Relaxed structures from a DFT study of the 1/2⟨110⟩ 60° dislocation in Al (Fm-3m)

They can include metastable forms and reference structures, such as a clean host or a free molecule. Learned potentials proposed many of the starting structures, and made any amorphous part.

A clean dipole's atoms and cell (Al210), relaxed in PBEsol:
210
Lattice="43.38 0 -0.7098 1.2247 27.7828 0.7014 0 0 2.8393" pbc="T T T"
Al 25.467 1.004 -0.291
Al 20.369 1.229 -0.3
Al 43.554 12.697 -0.295
Al 30.542 0.854 -0.248
Al 32.233 3.141 -0.175
Al 27.207 3.231 -0.222
Al 22.15 3.425 -0.234
Al 28.917 5.49 -0.163
Al 23.922 5.643 -0.174
Al 41.999 10.288 -0.208
Al 38.727 12.498 -0.178
Al 40.307 14.888 -0.24
Al 37.058 17.107 -0.156
Al 35.62 0.865 -0.136
Al 37.255 3.201 -0.101
Al 42.294 3.368 -0.051
Al 33.893 5.45 -0.131
Al 38.868 5.545 -0.102
Al 30.601 7.774 -0.123
Al 35.526 7.78 -0.119
Al 25.684 7.895 -0.125
Al 40.443 7.904 -0.141
Al 20.816 8.098 -0.108
Al 32.254 10.077 -0.101
Al 37.136 10.13 -0.135
Al 27.374 10.169 -0.085
Al 22.532 10.37 -0.058
Al 29.034 12.45 -0.054
Al 33.883 12.4 -0.097
Al 35.486 14.747 -0.111
Al 40.701 1.027 -0.035
Al 17.751 10.625 -0.011
Al 24.214 12.644 -0.019
Al 19.425 12.894 0.022
Al 30.675 14.738 -0.033
Al 25.873 14.919 0.015
Al 32.306 17.045 -0.024
Al 27.547 17.189 0.047
Al 33.85 19.435 0.037
Al 21.084 15.169 0.055
Al 22.765 17.444 0.095
Al 29.216 19.462 0.104
Al 24.482 19.716 0.145
Al 6.742 8.328 0.232
Al 8.24 10.705 0.193
Al 31.762 21.791 0.175
Al 26.44 21.961 0.194
Al 4.991 12.924 0.277
Al 33.469 24.054 0.345
Al 28.263 24.158 0.272
Al 23.147 24.388 0.27
Al 24.928 26.585 0.336
Al 3.443 10.513 0.375
Al 37.092 21.847 0.374
Al 30.043 26.377 0.358
Al 1.945 8.096 0.487
Al 35.178 26.339 0.473
Al 0.483 5.716 0.617
Al 38.715 24.134 0.647
Al 2.419 1.236 0.741
Al 4.002 3.572 0.723
Al 5.558 5.908 0.749
Al 40.319 26.471 0.664
Al 42.294 21.998 0.811
Al 43.847 24.344 0.774
Al 7.539 1.429 0.87
Al 9.201 3.728 0.994
Al 28.007 0.911 1.143
Al 22.921 1.113 1.123
Al 17.813 1.342 1.115
Al 12.692 1.481 1.059
Al 42.715 14.999 1.108
Al 40.942 19.596 1.065
Al 33.078 0.839 1.219
Al 29.722 3.168 1.216
Al 24.684 3.32 1.189
Al 19.602 3.539 1.187
Al 14.441 3.744 1.167
Al 26.423 5.556 1.248
Al 10.845 6.007 1.236
Al 42.892 7.993 1.249
Al 41.143 12.588 1.187
Al 37.896 14.802 1.25
Al 39.455 17.183 1.171
Al 38.159 0.935 1.341
Al 34.744 3.151 1.283
Al 39.771 3.276 1.347
Al 31.406 5.453 1.271
Al 36.38 5.483 1.306
Al 41.361 5.625 1.322
Al 21.406 5.744 1.251
Al 16.24 5.961 1.277
Al 28.14 7.821 1.294
Al 33.064 7.759 1.3
Al 37.987 7.831 1.295
Al 23.239 7.989 1.3
Al 18.427 8.221 1.329
Al 29.812 10.106 1.327
Al 34.696 10.087 1.305
Al 39.571 10.198 1.253
Al 24.946 10.259 1.346
Al 31.458 12.404 1.347
Al 36.306 12.435 1.288
Al 34.679 17.07 1.339
Al 43.248 1.13 1.418
Al 13.766 8.416 1.382
Al 20.134 10.494 1.382
Al 15.371 10.732 1.441
Al 26.619 12.533 1.383
Al 21.818 12.768 1.421
Al 33.082 14.721 1.354
Al 28.27 14.809 1.412
Al 29.927 17.081 1.435
Al 36.191 19.463 1.379
Al 9.107 8.35 1.498
Al 10.618 10.743 1.538
Al 17.028 13.005 1.464
Al 12.216 13.092 1.522
Al 23.48 15.045 1.455
Al 18.679 15.28 1.493
Al 13.839 15.409 1.528
Al 25.163 17.32 1.494
Al 20.351 17.554 1.53
Al 15.486 17.708 1.549
Al 31.532 19.397 1.494
Al 26.87 19.593 1.547
Al 5.526 24.536 1.528
Al 2.049 26.682 1.458
Al 7.138 26.877 1.535
Al 7.402 13.01 1.626
Al 8.991 15.378 1.588
Al 5.727 17.614 1.622
Al 10.601 17.726 1.571
Al 2.406 19.819 1.627
Al 22.058 19.824 1.576
Al 7.311 19.982 1.581
Al 17.158 19.992 1.582
Al 12.234 20.054 1.576
Al 34.451 21.806 1.639
Al 29.056 21.853 1.598
Al 23.891 22.07 1.625
Al 3.936 22.187 1.553
Al 8.917 22.329 1.57
Al 18.874 22.258 1.628
Al 13.891 22.36 1.605
Al 10.553 24.662 1.593
Al 5.843 10.63 1.705
Al 4.154 15.225 1.689
Al 0.881 17.418 1.72
Al 30.855 24.069 1.708
Al 25.695 24.275 1.689
Al 20.613 24.494 1.687
Al 15.575 24.645 1.659
Al 17.29 26.902 1.732
Al 12.218 26.974 1.656
Al 4.356 8.216 1.811
Al 2.582 12.813 1.767
Al 32.604 26.332 1.817
Al 27.484 26.471 1.761
Al 22.376 26.7 1.753
Al 1.036 10.394 1.866
Al 36.095 24.085 1.88
Al 37.757 26.383 2.005
Al 1.45 3.469 2.101
Al 3.003 5.814 2.065
Al 39.739 21.904 2.126
Al 42.878 26.576 2.135
Al 4.978 1.341 2.211
Al 6.581 3.678 2.228
Al 41.295 24.24 2.152
Al 10.119 1.473 2.402
Al 43.353 19.716 2.389
Al 15.254 1.437 2.518
Al 11.827 3.759 2.53
Al 8.204 5.966 2.499
Al 41.855 17.299 2.501
Al 17.033 3.655 2.604
Al 38.556 19.484 2.645
Al 18.857 5.852 2.682
Al 13.534 6.022 2.701
Al 11.448 8.378 2.839
Al 16.082 8.351 2.772
Al 12.992 10.767 2.9
Al 14.623 13.075 2.909
Al 16.263 15.364 2.93
Al 3.003 24.444 2.926
Al 4.596 26.785 2.91
Al 9.812 13.066 2.987
Al 11.414 15.413 2.973
Al 17.924 17.645 2.961
Al 8.162 17.683 3.011
Al 13.044 17.736 2.977
Al 4.854 19.909 3.017
Al 19.613 19.918 3.001
Al 9.771 20.033 2.995
Al 14.697 20.04 2.999
Al 1.434 22.096 2.968
Al 21.375 22.17 3.05
Al 6.429 22.268 2.978
Al 16.381 22.323 3.039
Al 11.404 22.363 3.006
Al 8.042 24.612 2.977
Al 9.677 26.947 3.011
Al 6.571 15.314 3.054
Al 3.299 17.524 3.084
Al 18.09 24.583 3.097
Al 13.064 24.672 3.05
Al 14.755 26.959 3.123
Al 1.743 15.116 3.171
Al 19.83 26.81 3.167

A clean dipole's atoms and cell (Al210), relaxed in PBEsol:
210
Lattice="43.3893 0 -0.7098 1.2841 27.7781 0.7352 0 0 2.8393" pbc="T T T"
Al 25.913 0.875 -0.267
Al 20.827 1.057 -0.305
Al 42.282 10.454 -0.292
Al 39.009 12.648 -0.263
Al 30.99 0.85 -0.161
Al 27.618 3.149 -0.19
Al 22.584 3.27 -0.233
Al 24.313 5.517 -0.17
Al 40.767 8.049 -0.192
Al 37.442 10.249 -0.186
Al 34.173 12.469 -0.156
Al 36.068 0.991 -0.057
Al 32.64 3.18 -0.117
Al 37.671 3.331 -0.067
Al 29.294 5.449 -0.139
Al 34.268 5.52 -0.108
Al 39.254 5.679 -0.103
Al 26.018 7.791 -0.125
Al 30.943 7.769 -0.119
Al 21.109 7.939 -0.125
Al 35.866 7.874 -0.133
Al 27.684 10.086 -0.096
Al 32.569 10.11 -0.125
Al 22.811 10.209 -0.08
Al 29.325 12.398 -0.084
Al 30.938 14.732 -0.088
Al 41.155 1.189 -0.002
Al 42.735 3.524 -0.03
Al 24.479 12.484 -0.044
Al 26.126 14.763 -0.018
Al 29.333 19.42 0.063
Al 27.118 21.808 0.187
Al 2.208 8.274 0.343
Al 3.697 10.675 0.25
Al 32.486 21.825 0.326
Al 28.863 24.051 0.343
Al 23.667 24.209 0.287
Al 25.458 26.412 0.371
Al 30.592 26.329 0.471
Al 34.12 24.101 0.633
Al 0.897 5.865 0.653
Al 35.738 26.433 0.668
Al 2.874 1.388 0.795
Al 4.492 3.718 0.832
Al 37.714 21.955 0.81
Al 39.266 24.296 0.782
Al 44.329 24.489 0.82
Al 40.846 26.632 0.754
Al 41.233 19.771 0.943
Al 42.746 22.141 0.855
Al 8.02 1.491 0.992
Al 42.991 15.173 1.013
Al 39.717 17.367 1.043
Al 23.373 0.952 1.127
Al 18.273 1.176 1.109
Al 13.153 1.407 1.09
Al 9.748 3.768 1.119
Al 6.126 5.995 1.137
Al 41.42 12.758 1.096
Al 38.17 14.95 1.141
Al 36.402 19.547 1.117
Al 28.45 0.841 1.195
Al 25.104 3.193 1.203
Al 20.053 3.372 1.179
Al 14.945 3.609 1.175
Al 21.814 5.595 1.243
Al 43.194 8.154 1.165
Al 39.867 10.346 1.187
Al 36.593 12.547 1.214
Al 34.913 17.145 1.21
Al 33.528 0.907 1.317
Al 30.13 3.143 1.266
Al 35.153 3.247 1.332
Al 26.805 5.466 1.263
Al 31.781 5.469 1.298
Al 36.759 5.593 1.317
Al 16.768 5.803 1.251
Al 41.759 5.771 1.322
Al 11.495 6.011 1.274
Al 28.48 7.762 1.299
Al 33.406 7.809 1.298
Al 23.559 7.852 1.292
Al 18.675 8.044 1.302
Al 38.322 7.955 1.264
Al 13.912 8.302 1.337
Al 25.243 10.131 1.331
Al 30.127 10.08 1.312
Al 35.008 10.168 1.269
Al 31.75 12.417 1.305
Al 33.347 14.775 1.277
Al 38.61 1.088 1.393
Al 40.197 3.425 1.368
Al 9.276 8.4 1.398
Al 20.39 10.312 1.353
Al 15.599 10.57 1.396
Al 26.9 12.42 1.358
Al 22.069 12.584 1.393
Al 17.278 12.838 1.433
Al 28.533 14.723 1.372
Al 23.724 14.855 1.426
Al 30.144 17.058 1.367
Al 31.665 19.454 1.42
Al 10.84 10.766 1.463
Al 7.671 13.087 1.549
Al 12.483 13.055 1.479
Al 18.939 15.111 1.468
Al 14.131 15.335 1.505
Al 9.285 15.422 1.545
Al 25.39 17.121 1.455
Al 20.623 17.383 1.509
Al 15.799 17.61 1.541
Al 27.019 19.411 1.515
Al 2.544 26.829 1.52
Al 4.589 8.362 1.595
Al 6.09 10.733 1.583
Al 4.437 15.351 1.617
Al 1.168 17.571 1.647
Al 6.041 17.71 1.586
Al 10.926 17.733 1.558
Al 22.337 19.653 1.564
Al 2.744 19.946 1.594
Al 17.501 19.88 1.586
Al 12.593 20.028 1.586
Al 7.667 20.051 1.58
Al 29.83 21.796 1.634
Al 24.434 21.899 1.617
Al 19.307 22.126 1.638
Al 4.342 22.3 1.57
Al 14.298 22.302 1.632
Al 9.317 22.371 1.601
Al 5.971 24.64 1.579
Al 7.621 26.97 1.623
Al 2.85 12.972 1.669
Al 26.254 24.099 1.718
Al 21.103 24.332 1.704
Al 16.027 24.548 1.694
Al 10.993 24.67 1.652
Al 12.698 26.944 1.729
Al 1.297 10.571 1.762
Al 28.021 26.342 1.824
Al 22.896 26.522 1.778
Al 17.784 26.761 1.766
Al 31.491 24.068 1.86
Al 33.173 26.356 2.003
Al 1.901 3.622 2.148
Al 35.146 21.874 2.085
Al 38.296 26.531 2.142
Al 0.315 1.29 2.16
Al 3.466 5.946 2.221
Al 36.71 24.198 2.154
Al 41.804 24.395 2.224
Al 43.39 26.733 2.199
Al 5.438 1.464 2.299
Al 43.678 19.865 2.326
Al 40.241 22.049 2.269
Al 7.121 3.752 2.443
Al 43.829 12.87 2.449
Al 42.132 17.474 2.403
Al 38.805 19.667 2.425
Al 15.715 1.296 2.523
Al 10.591 1.477 2.477
Al 40.58 15.063 2.495
Al 37.312 17.25 2.537
Al 17.508 3.487 2.597
Al 12.358 3.72 2.583
Al 35.76 14.848 2.631
Al 19.304 5.693 2.663
Al 14.178 5.919 2.684
Al 8.782 6.023 2.667
Al 16.272 8.165 2.736
Al 32.52 17.086 2.717
Al 34.02 19.458 2.704
Al 11.59 8.408 2.785
Al 17.987 10.435 2.791
Al 13.22 10.697 2.845
Al 19.671 12.707 2.832
Al 27.77 17.053 2.837
Al 6.944 8.366 2.879
Al 8.465 10.761 2.933
Al 14.885 12.963 2.874
Al 10.077 13.096 2.928
Al 21.331 14.98 2.868
Al 16.54 15.234 2.907
Al 11.71 15.399 2.942
Al 23.011 17.248 2.905
Al 18.219 17.506 2.947
Al 5.262 13.044 3.023
Al 6.86 15.402 2.995
Al 3.602 17.652 3.031
Al 8.483 17.74 2.988
Al 13.367 17.688 2.97
Al 24.697 19.517 2.963
Al 19.934 19.775 2.998
Al 5.204 20.011 3.003
Al 15.051 19.966 3.008
Al 10.13 20.057 3.002
Al 21.843 22.016 3.05
Al 1.852 22.227 2.984
Al 6.83 22.351 3.003
Al 11.806 22.353 3.038
Al 3.458 24.574 2.969
Al 8.481 24.676 3.035
Al 5.083 26.913 2.985
Al 2.017 15.273 3.087
Al 16.796 22.224 3.058
Al 18.558 24.447 3.121
Al 13.506 24.626 3.098
Al 10.162 26.978 3.106
Al 20.338 26.643 3.192
Al 15.238 26.867 3.174
